Relaxed structures: Be on AlGaSb2(001)

The contact is strained to fit the semiconductor's face, in one or more orientations, and the learned potential PET-MAD chose the terminations. DFT then relaxed each cell, with the semiconductor's middle held.

A periodic cell with two interfaces (Al25Be168Ga25Sb45), relaxed in r2SCAN:
263
Lattice="4.3582 4.3582 0 -13.0747 8.7165 0 3.653 0.0604 44.3767" pbc="T T T"
Sb -6.537 4.358 0
Sb -2.179 4.358 0
Sb 2.179 4.358 0
Sb -10.896 8.716 0
Sb -6.537 8.716 0
Al -2.179 2.179 1.544
Al 2.179 2.179 1.544
Al -6.537 6.537 1.544
Al -2.179 6.537 1.544
Al -6.537 10.896 1.544
Sb 0 2.179 3.088
Sb -8.716 6.537 3.088
Sb -4.358 6.537 3.088
Sb 0 6.537 3.088
Sb -8.716 10.896 3.088
Ga -4.358 4.358 4.62
Ga 0 4.358 4.62
Ga 4.358 4.358 4.62
Ga -8.716 8.716 4.62
Ga -4.358 8.716 4.62
Sb -2.179 4.358 6.152
Sb 2.179 4.358 6.152
Sb -10.896 8.716 6.152
Sb -6.537 8.716 6.152
Sb -2.179 8.716 6.152
Al -2.144 2.185 7.691
Al 2.141 2.172 7.69
Al -6.537 6.537 7.7
Al -2.176 6.542 7.685
Al -6.542 10.89 7.684
Sb -8.728 6.536 9.234
Sb -4.346 6.53 9.235
Sb 0.019 6.576 9.187
Sb -8.738 10.849 9.184
Sb -0.002 2.175 9.279
Ga 4.315 4.268 10.724
Ga 0.041 4.439 10.725
Ga -4.355 8.712 10.742
Ga -4.31 4.353 10.767
Ga -8.765 8.713 10.764
Sb 2.177 4.346 12.302
Sb -2.1 4.387 12.29
Sb -10.976 8.667 12.289
Sb -6.555 8.691 12.273
Sb -2.16 8.725 12.28
Al -1.444 2.18 13.765
Al 1.435 2.151 13.764
Al -6.532 6.531 13.871
Al -2.072 6.558 13.885
Al -6.646 10.849 13.877
Be -0.002 2.174 15.766
Be -4.792 5.69 15.829
Be -8.3 7.359 15.831
Be -4.995 9.651 15.85
Be -8.477 11.315 15.846
Be 1.261 0.307 15.893
Be -3.559 3.808 15.886
Be -1.281 4.024 15.902
Be 1.036 4.241 15.885
Be 3.316 4.452 15.889
Be -0.26 6.088 15.851
Be -3.741 7.756 15.852
Be -1.464 7.968 15.909
Be -9.543 9.242 15.862
Be -7.272 9.439 15.906
Be 2.313 2.397 15.96
Be -2.537 5.865 16.025
Be 2.028 6.315 15.964
Be -6.013 7.585 15.958
Be -2.721 9.825 15.955
Be -6.203 11.547 16.019
Be 1.211 1.622 17.727
Be -2.336 3.285 17.731
Be -0.046 3.492 17.703
Be 2.239 3.712 17.725
Be 4.546 3.917 17.711
Be -5.856 4.936 17.727
Be -3.596 5.129 17.745
Be -1.297 5.345 17.743
Be 0.982 5.557 17.716
Be 3.281 5.775 17.715
Be -7.089 6.802 17.739
Be -4.806 7.005 17.711
Be -2.536 7.22 17.742
Be -0.265 7.416 17.722
Be -10.615 8.498 17.732
Be -8.33 8.682 17.713
Be -6.056 8.897 17.729
Be -3.78 9.084 17.723
Be -9.565 10.554 17.707
Be -7.295 10.753 17.739
Be -4.997 10.96 17.726
Be 1.247 0.299 19.516
Be -0.002 2.164 19.491
Be 2.282 2.375 19.518
Be -3.543 3.814 19.513
Be -1.259 4.023 19.52
Be 1.034 4.236 19.507
Be 3.317 4.442 19.506
Be -4.786 5.686 19.512
Be -2.507 5.893 19.525
Be -0.222 6.099 19.515
Be 2.063 6.31 19.519
Be -8.299 7.358 19.506
Be -6.024 7.559 19.52
Be -3.745 7.764 19.513
Be -1.467 7.965 19.517
Be -9.544 9.224 19.507
Be -7.264 9.432 19.512
Be -4.982 9.633 19.513
Be -2.706 9.84 19.521
Be -8.502 11.302 19.508
Be -6.226 11.506 19.519
Be 1.21 1.621 21.3
Be 3.491 1.832 21.299
Be -2.329 3.276 21.302
Be -0.042 3.49 21.295
Be 2.242 3.696 21.301
Be 4.532 3.907 21.298
Be -3.571 5.145 21.308
Be -1.295 5.353 21.307
Be 0.995 5.562 21.299
Be 3.277 5.772 21.298
Be -7.097 6.805 21.303
Be -4.816 7.016 21.3
Be -2.535 7.215 21.304
Be -0.252 7.428 21.306
Be -10.623 8.47 21.296
Be -8.335 8.681 21.299
Be -6.06 8.884 21.299
Be -3.775 9.091 21.301
Be -1.496 9.295 21.302
Be -7.298 10.753 21.3
Be -5.02 10.963 21.303
Be -0.003 2.162 23.082
Be 2.279 2.368 23.088
Be -3.535 3.819 23.087
Be -1.252 4.026 23.091
Be 1.033 4.236 23.083
Be 3.317 4.443 23.082
Be 5.601 4.653 23.085
Be -4.781 5.686 23.087
Be -2.498 5.894 23.087
Be -0.215 6.1 23.091
Be 2.067 6.309 23.087
Be -8.302 7.351 23.082
Be -6.025 7.556 23.089
Be -3.742 7.763 23.086
Be -1.46 7.969 23.088
Be -9.551 9.216 23.08
Be -7.267 9.426 23.077
Be -4.983 9.63 23.083
Be -2.704 9.838 23.085
Be -8.511 11.294 23.085
Be -6.232 11.5 23.085
Be 1.208 1.622 24.871
Be 3.488 1.827 24.878
Be -2.328 3.278 24.875
Be -0.039 3.489 24.872
Be 2.24 3.693 24.874
Be 4.526 3.902 24.868
Be -3.568 5.148 24.875
Be -1.289 5.354 24.875
Be 0.998 5.564 24.873
Be 3.28 5.771 24.875
Be -7.099 6.811 24.869
Be -4.814 7.016 24.879
Be -2.531 7.223 24.874
Be -0.249 7.432 24.882
Be -8.339 8.676 24.863
Be -6.061 8.88 24.863
Be -3.778 9.09 24.866
Be -1.494 9.295 24.869
Be -7.301 10.753 24.867
Be -5.02 10.96 24.88
Be -6.267 12.823 24.863
Be 3.315 4.438 26.648
Be 5.603 4.654 26.645
Be -2.494 5.897 26.649
Be -9.552 9.214 26.643
Be -7.267 9.426 26.628
Be -2.708 9.842 26.638
Be -0.001 2.152 26.668
Be 2.288 2.36 26.672
Be 4.558 2.561 26.668
Be -1.253 4.021 26.655
Be 1.032 4.242 26.66
Be -4.774 5.694 26.662
Be -0.204 6.105 26.67
Be 2.073 6.307 26.666
Be -8.313 7.342 26.666
Be -6.02 7.549 26.663
Be -3.751 7.762 26.67
Be -1.457 7.963 26.658
Be 0.822 8.183 26.669
Be -4.985 9.634 26.651
Be -6.225 11.492 26.665
Be -0.021 3.472 28.445
Be 4.551 3.894 28.416
Be -1.298 5.373 28.442
Be -8.313 8.683 28.415
Be -6.085 8.886 28.412
Be -3.765 9.103 28.437
Be -1.515 9.309 28.412
Be -6.281 12.822 28.429
Be 1.209 1.614 28.489
Be -2.33 3.272 28.49
Be 2.235 3.686 28.467
Be -3.56 5.158 28.475
Be 1 5.563 28.498
Be 3.283 5.779 28.499
Be -7.103 6.807 28.477
Be -2.535 7.22 28.484
Be -0.244 7.429 28.506
Be -7.299 10.745 28.474
Be 3.494 1.834 28.56
Be -4.819 7.025 28.56
Be -5.021 10.97 28.586
Ga 3.604 4.319 30.481
Ga -0.694 4.412 30.485
Ga -9.442 8.719 30.47
Ga -5.008 8.847 30.475
Ga -0.644 8.86 30.483
Sb -7.229 8.782 32.03
Sb -2.857 4.439 32.08
Sb 1.463 4.399 32.085
Sb 5.808 4.39 32.051
Sb -2.84 8.814 32.062
Al 1.468 2.21 33.627
Al -2.871 6.628 33.626
Al 1.477 6.599 33.626
Al -7.245 10.941 33.621
Al -2.873 10.983 33.625
Sb 3.652 2.228 35.161
Sb -5.054 6.611 35.162
Sb -0.698 6.605 35.168
Sb 3.652 6.593 35.167
Sb -5.06 10.958 35.155
Ga -0.705 4.419 36.696
Ga 3.651 4.41 36.695
Ga -9.423 8.772 36.697
Ga -5.061 8.785 36.696
Ga -0.702 8.787 36.696
Sb -2.884 4.419 38.225
Sb 1.474 4.419 38.225
Sb 5.832 4.419 38.225
Sb -7.243 8.777 38.225
Sb -2.884 8.777 38.225
Al 1.474 2.24 39.769
Al -2.884 6.598 39.769
Al 1.474 6.598 39.769
Al -7.243 10.956 39.769
Al -2.884 10.956 39.769
Sb 3.653 2.24 41.313
Sb -5.064 6.598 41.313
Sb -0.705 6.598 41.313
Sb 3.653 6.598 41.313
Sb -5.064 10.956 41.313
Ga -0.705 4.419 42.845
Ga 3.653 4.419 42.845
Ga -9.422 8.777 42.845
Ga -5.063 8.777 42.845
Ga -0.705 8.777 42.845

A periodic cell with two interfaces (Al20Be136Ga20Sb36), relaxed in r2SCAN:
212
Lattice="4.3582 4.3582 0 -8.7165 8.7165 0 -6.1105 2.2659 44.3539" pbc="T T T"
Sb -2.179 4.358 0
Sb 2.179 4.358 0
Sb -6.537 8.716 0
Sb -2.179 8.716 0
Al -2.179 2.179 1.544
Al -6.537 6.537 1.544
Al -2.179 6.537 1.544
Al -6.537 10.896 1.544
Sb 0 2.179 3.088
Sb -4.358 6.537 3.088
Sb 0 6.537 3.088
Sb -4.358 10.896 3.088
Ga -4.358 4.358 4.62
Ga 0 4.358 4.62
Ga -8.716 8.716 4.62
Ga -4.358 8.717 4.62
Sb -2.179 4.358 6.152
Sb 2.179 4.358 6.152
Sb -6.537 8.717 6.152
Sb -2.179 8.717 6.152
Al -2.182 2.182 7.685
Al -6.548 6.533 7.681
Al -2.177 6.532 7.684
Al -6.531 10.899 7.682
Sb 0.004 2.193 9.205
Sb -4.365 6.511 9.202
Sb -0.001 6.532 9.229
Sb -4.36 10.89 9.232
Ga -4.366 4.35 10.746
Ga 0.012 4.354 10.746
Ga -8.707 8.74 10.716
Ga -4.374 8.679 10.711
Sb -2.176 4.346 12.273
Sb -6.538 8.705 12.267
Sb -2.216 8.673 12.27
Sb -6.504 13.091 12.278
Al -2.093 2.187 13.877
Al -6.702 6.5 13.853
Al -2.254 6.502 13.872
Al -6.37 10.906 13.862
Be -3.831 3.165 15.825
Be -0.515 5.482 15.824
Be -4.069 7.024 15.84
Be -8.992 10.34 15.833
Be -4.346 10.868 15.769
Be -1.521 3.438 15.923
Be -5.123 4.983 15.857
Be -2.819 5.213 15.92
Be -7.67 8.546 15.885
Be -5.374 8.821 15.883
Be -3.06 9.076 15.881
Be -7.944 12.38 15.866
Be -5.642 12.648 15.897
Be -2.578 1.34 15.988
Be -6.368 6.781 16.04
Be -1.764 7.306 15.99
Be -6.684 10.591 16.046
Be -2.605 2.691 17.735
Be -3.888 4.484 17.712
Be -1.581 4.749 17.724
Be 0.704 4.986 17.734
Be -7.487 6.019 17.73
Be -5.141 6.281 17.72
Be -2.86 6.534 17.737
Be -0.536 6.79 17.714
Be -8.767 7.82 17.701
Be -6.452 8.101 17.74
Be -4.133 8.328 17.713
Be -1.834 8.612 17.725
Be -10.05 9.61 17.738
Be -7.762 9.86 17.732
Be -5.417 10.128 17.727
Be -9.025 11.654 17.709
Be -6.722 11.932 17.74
Be -2.556 1.35 19.518
Be -3.83 3.15 19.504
Be -1.522 3.406 19.512
Be -5.107 4.945 19.506
Be -2.803 5.2 19.512
Be -0.497 5.46 19.506
Be -6.388 6.741 19.519
Be -4.076 6.998 19.503
Be -1.774 7.254 19.515
Be -7.673 8.529 19.509
Be -5.365 8.788 19.506
Be -3.055 9.048 19.51
Be -8.968 10.33 19.509
Be -6.651 10.582 19.52
Be -4.341 10.841 19.497
Be -7.94 12.373 19.505
Be -5.633 12.629 19.515
Be -2.61 2.687 21.293
Be -3.889 4.485 21.292
Be -1.582 4.74 21.295
Be 0.721 4.994 21.293
Be -7.476 6.023 21.291
Be -5.169 6.278 21.288
Be -2.866 6.533 21.293
Be -0.555 6.791 21.288
Be -8.766 7.814 21.288
Be -6.454 8.072 21.297
Be -4.141 8.328 21.288
Be -1.838 8.586 21.293
Be -10.047 9.609 21.297
Be -7.738 9.869 21.293
Be -5.432 10.124 21.29
Be -9.023 11.656 21.29
Be -6.715 11.915 21.296
Be -3.83 3.153 23.068
Be -1.523 3.409 23.075
Be -5.112 4.948 23.07
Be -2.803 5.204 23.074
Be -0.496 5.46 23.074
Be -6.395 6.744 23.072
Be -4.085 6.999 23.065
Be -1.78 7.256 23.071
Be -9.988 8.277 23.077
Be -7.674 8.535 23.072
Be -5.369 8.793 23.073
Be -3.058 9.051 23.073
Be -11.268 10.074 23.074
Be -8.96 10.332 23.072
Be -6.649 10.588 23.076
Be -4.341 10.843 23.069
Be -7.935 12.38 23.067
Be -2.612 2.692 24.848
Be -5.171 6.283 24.847
Be -2.871 6.537 24.849
Be -0.557 6.794 24.847
Be -6.197 4.234 24.866
Be -3.893 4.491 24.856
Be -1.584 4.746 24.865
Be -7.482 6.025 24.853
Be -8.763 7.821 24.858
Be -6.456 8.076 24.86
Be -4.144 8.334 24.852
Be -10.044 9.616 24.862
Be -7.741 9.872 24.861
Be -5.43 10.13 24.855
Be -9.019 11.663 24.851
Be -6.713 11.922 24.858
Be -7.995 13.716 24.854
Be -3.833 3.153 26.617
Be -8.702 6.489 26.644
Be -6.399 6.732 26.625
Be -4.082 7.002 26.615
Be -1.779 7.248 26.626
Be -9.975 8.277 26.65
Be -11.268 10.064 26.637
Be -8.962 10.332 26.647
Be -6.656 10.579 26.637
Be -10.233 12.124 26.639
Be -7.934 12.382 26.623
Be -5.119 4.932 26.651
Be -2.8 5.194 26.651
Be -0.505 5.451 26.658
Be -7.672 8.529 26.653
Be -5.369 8.777 26.652
Be -3.055 9.041 26.655
Be -4.895 2.438 28.407
Be -7.487 6.007 28.435
Be -5.138 6.272 28.385
Be -2.883 6.526 28.404
Be -5.418 10.1 28.423
Be -11.346 11.403 28.384
Be -8.998 11.668 28.444
Be -6.717 11.925 28.424
Be -3.89 4.472 28.474
Be -8.759 7.812 28.491
Be -6.45 8.064 28.499
Be -4.142 8.318 28.476
Be -10.04 9.605 28.5
Be -7.74 9.85 28.482
Be -7.989 13.699 28.473
Be -6.191 4.229 28.578
Be -1.587 4.736 28.575
Ga -6.158 6.488 30.446
Ga -1.732 6.624 30.448
Ga -10.403 11.128 30.449
Ga -6.096 10.995 30.47
Sb -3.898 2.297 32.021
Sb -3.943 6.612 32.011
Sb -8.295 6.606 32.063
Sb -8.262 11.013 32.057
Al -3.928 4.457 33.601
Al -8.285 8.81 33.598
Al -3.941 8.777 33.602
Al -8.271 13.2 33.601
Sb -6.112 4.443 35.134
Sb -10.459 8.813 35.144
Sb -6.113 8.801 35.144
Sb -10.46 13.171 35.133
Ga -6.114 6.619 36.673
Ga -1.751 6.627 36.673
Ga -10.465 10.993 36.673
Ga -6.11 10.986 36.673
Sb -8.29 6.624 38.202
Sb -3.931 6.624 38.202
Sb -12.648 10.982 38.202
Sb -8.29 10.982 38.202
Al -3.931 4.445 39.746
Al -8.29 8.803 39.746
Al -3.931 8.803 39.746
Al -8.29 13.162 39.746
Sb -6.11 4.445 41.29
Sb -10.469 8.803 41.29
Sb -6.11 8.803 41.29
Sb -10.469 13.162 41.29
Ga -6.11 6.624 42.822
Ga -1.752 6.624 42.822
Ga -10.469 10.982 42.822
Ga -6.11 10.982 42.822

A periodic cell with two interfaces (Al20Be167Ga20Sb40), relaxed in r2SCAN:
247
Lattice="4.3582 8.7165 0 -8.7165 4.3582 0 0.9535 3.9532 38.9248" pbc="T T T"
Sb -6.537 4.358 0
Sb -2.179 4.358 0
Sb 2.179 4.358 0
Sb -2.179 8.716 0
Sb 2.179 8.716 0
Al -2.179 2.179 1.544
Al -6.537 6.537 1.544
Al -2.179 6.537 1.544
Al 2.179 6.537 1.544
Al -2.179 10.896 1.544
Sb 0 2.179 3.088
Sb -4.358 6.537 3.088
Sb 0 6.537 3.088
Sb -4.358 10.896 3.088
Sb 0 10.896 3.088
Ga -4.358 4.358 4.62
Ga 0 4.358 4.62
Ga -4.358 8.716 4.62
Ga 0 8.716 4.62
Ga -4.358 13.075 4.62
Sb -6.537 4.358 6.152
Sb -2.179 4.358 6.152
Sb -6.537 8.716 6.152
Sb -2.179 8.717 6.152
Sb 2.179 8.716 6.152
Al -2.17 2.181 7.692
Al -6.429 6.542 7.665
Al -2.124 6.535 7.731
Al 2.143 6.536 7.727
Al -2.264 10.894 7.658
Sb 0.104 2.135 9.135
Sb -0.084 10.95 9.127
Sb -4.292 6.571 9.292
Sb -4.397 10.874 9.278
Sb 0.014 6.528 9.377
Ga -4.31 13.083 10.748
Ga 0.069 4.216 10.783
Ga -4.421 4.357 10.756
Ga -0.041 8.851 10.753
Ga -4.332 8.732 10.893
Sb -2.226 3.624 12.058
Sb 2.225 9.456 12.067
Sb -6.487 8.399 12.492
Sb -2.147 9.04 12.482
Sb -2.196 13.081 12.468
Be -1.723 11.346 14.207
Be -7.19 6.023 14.25
Be -4.982 6.709 14.325
Be -2.787 7.399 14.328
Be -1.735 4.132 14.376
Be 0.46 4.923 14.404
Be -0.646 8.089 14.395
Be 1.558 8.894 14.361
Be 3.663 9.614 14.358
Be -6.109 10.007 14.352
Be -3.939 10.677 14.371
Be 0.52 12.126 14.358
Be -5.474 4.711 14.931
Be -3.426 12.668 14.942
Be -0.122 2.873 15.018
Be -3.362 5.433 14.974
Be -1.197 6.133 15.018
Be 1.011 6.89 15.018
Be 3.177 7.6 14.991
Be -6.632 7.977 14.982
Be -4.444 8.695 15.033
Be -2.295 9.404 14.989
Be -0.047 10.155 15.014
Be 2.086 10.872 15.088
Be -6.094 6.332 16.224
Be -2.804 11.056 16.235
Be -2.816 3.795 16.292
Be -0.655 4.511 16.31
Be 1.553 5.262 16.294
Be -3.898 7.057 16.305
Be -1.743 7.767 16.284
Be 0.459 8.515 16.303
Be 2.627 9.232 16.291
Be -5.011 10.328 16.315
Be -0.644 11.773 16.268
Be -3.908 14.323 16.28
Be -2.274 13.052 16.841
Be 0.979 3.25 16.914
Be -4.453 5.065 16.915
Be -2.274 5.784 16.94
Be -0.097 6.512 16.915
Be 2.081 7.246 16.947
Be -5.528 8.328 16.908
Be -3.377 9.058 16.925
Be -1.17 9.776 16.903
Be 0.994 10.516 16.946
Be 3.175 11.229 16.946
Be -4.449 12.318 16.919
Be -7.177 5.963 18.22
Be -1.73 11.419 18.214
Be -1.736 4.155 18.267
Be 0.452 4.88 18.264
Be -5.001 6.696 18.254
Be -2.821 7.421 18.264
Be -0.646 8.146 18.251
Be 1.55 8.876 18.274
Be 3.718 9.595 18.273
Be -6.085 9.963 18.255
Be -3.908 10.686 18.273
Be 0.448 12.145 18.277
Be -0.095 2.884 18.89
Be -3.365 5.427 18.889
Be -1.187 6.146 18.899
Be 0.996 6.884 18.894
Be 3.173 7.6 18.896
Be -6.638 7.966 18.884
Be -4.455 8.689 18.893
Be -2.267 9.419 18.896
Be -0.098 10.142 18.886
Be 2.085 10.875 18.908
Be -3.362 12.687 18.878
Be -1.187 13.412 18.879
Be -2.82 3.795 20.223
Be -0.643 4.517 20.228
Be 1.542 5.242 20.214
Be -6.09 6.331 20.199
Be -3.915 7.054 20.226
Be -1.729 7.784 20.216
Be 0.448 8.51 20.229
Be 2.629 9.236 20.218
Be -4.998 10.325 20.224
Be -2.825 11.051 20.21
Be -0.646 11.778 20.206
Be -3.907 14.317 20.211
Be 0.994 3.248 20.861
Be -4.463 5.056 20.853
Be -2.273 5.788 20.865
Be -0.096 6.514 20.857
Be 2.083 7.241 20.865
Be -5.549 8.326 20.873
Be -3.36 9.051 20.863
Be -1.191 9.776 20.872
Be 0.996 10.511 20.852
Be 3.172 11.237 20.869
Be -4.454 12.326 20.866
Be -2.274 13.047 20.867
Be -1.734 4.161 22.198
Be 0.45 4.89 22.189
Be -5.002 6.688 22.179
Be -2.828 7.41 22.198
Be -0.64 8.137 22.197
Be 1.544 8.877 22.182
Be 3.72 9.609 22.194
Be -6.087 9.968 22.184
Be -3.912 10.685 22.176
Be -1.734 11.406 22.195
Be 0.439 12.141 22.181
Be -2.825 14.686 22.17
Be -0.094 2.893 22.824
Be -3.372 5.419 22.816
Be -1.189 6.149 22.828
Be 0.999 6.881 22.814
Be 3.181 7.609 22.831
Be -6.63 7.968 22.825
Be -4.463 8.687 22.824
Be -2.28 9.404 22.829
Be -0.098 10.134 22.815
Be 2.082 10.882 22.819
Be -3.366 12.684 22.82
Be -1.199 13.408 22.828
Be -4.989 10.326 24.149
Be -0.641 4.546 24.19
Be 1.527 5.258 24.157
Be -6.103 6.328 24.152
Be -3.908 7.039 24.154
Be -1.739 7.752 24.199
Be 0.456 8.495 24.162
Be 2.62 9.256 24.17
Be -2.837 11.029 24.165
Be -0.64 11.76 24.162
Be 1.524 12.518 24.166
Be -3.902 14.339 24.153
Be -1.191 9.737 24.743
Be 3.173 11.278 24.741
Be -2.293 5.785 24.829
Be -0.088 6.513 24.83
Be 2.105 7.265 24.766
Be -7.72 7.608 24.801
Be -5.549 8.328 24.777
Be -3.373 9.045 24.803
Be 0.988 10.507 24.792
Be -4.456 12.313 24.78
Be -2.281 13.058 24.778
Be -0.124 13.75 24.773
Be -5.025 6.672 26.033
Be 3.747 9.66 26.034
Be -6.072 9.986 26.032
Be -1.766 11.349 26.033
Be -1.759 4.182 26.121
Be 0.451 4.896 26.11
Be -2.836 7.397 26.116
Be -0.621 8.117 26.123
Be 1.549 8.883 26.089
Be -3.919 10.671 26.13
Be 0.428 12.131 26.091
Be -2.819 14.697 26.128
Be -6.591 8.046 26.739
Be -4.504 8.611 26.741
Be -2.249 9.382 26.742
Be -0.095 10.083 26.718
Be 2.081 10.933 26.68
Be 4.216 11.625 26.748
Be -5.499 12.037 26.723
Be -3.369 12.686 26.719
Be -1.246 13.327 26.721
Be -3.479 5.392 26.826
Be 1.099 6.905 26.806
Al -1.193 6.149 27.473
Al -5.572 6.452 28.312
Al 3.32 9.614 28.274
Al -5.585 10.189 28.308
Al -1.403 11.408 28.277
Sb 0.959 10.483 29.52
Sb -3.234 6.119 29.595
Sb 0.796 6.143 29.604
Sb -3.4 10.507 29.822
Sb -3.396 14.838 29.826
Ga 0.909 3.989 31.245
Ga -3.359 8.279 31.242
Ga 0.916 8.322 31.166
Ga 0.985 12.66 31.161
Ga -3.404 12.67 31.341
Sb -5.584 8.311 32.773
Sb -1.226 8.311 32.773
Sb 3.133 8.311 32.773
Sb -1.226 12.67 32.773
Sb 3.133 12.67 32.773
Al -1.226 6.132 34.317
Al -5.584 10.491 34.317
Al -1.226 10.491 34.317
Al 3.133 10.491 34.317
Al -1.226 14.849 34.317
Sb -3.405 6.132 35.861
Sb 0.953 6.132 35.861
Sb -3.405 10.491 35.861
Sb 0.953 10.491 35.861
Sb -3.405 14.849 35.861
Ga 0.953 3.953 37.393
Ga -3.405 8.311 37.393
Ga 0.953 8.311 37.393
Ga -3.405 12.67 37.393
Ga 0.953 12.67 37.393
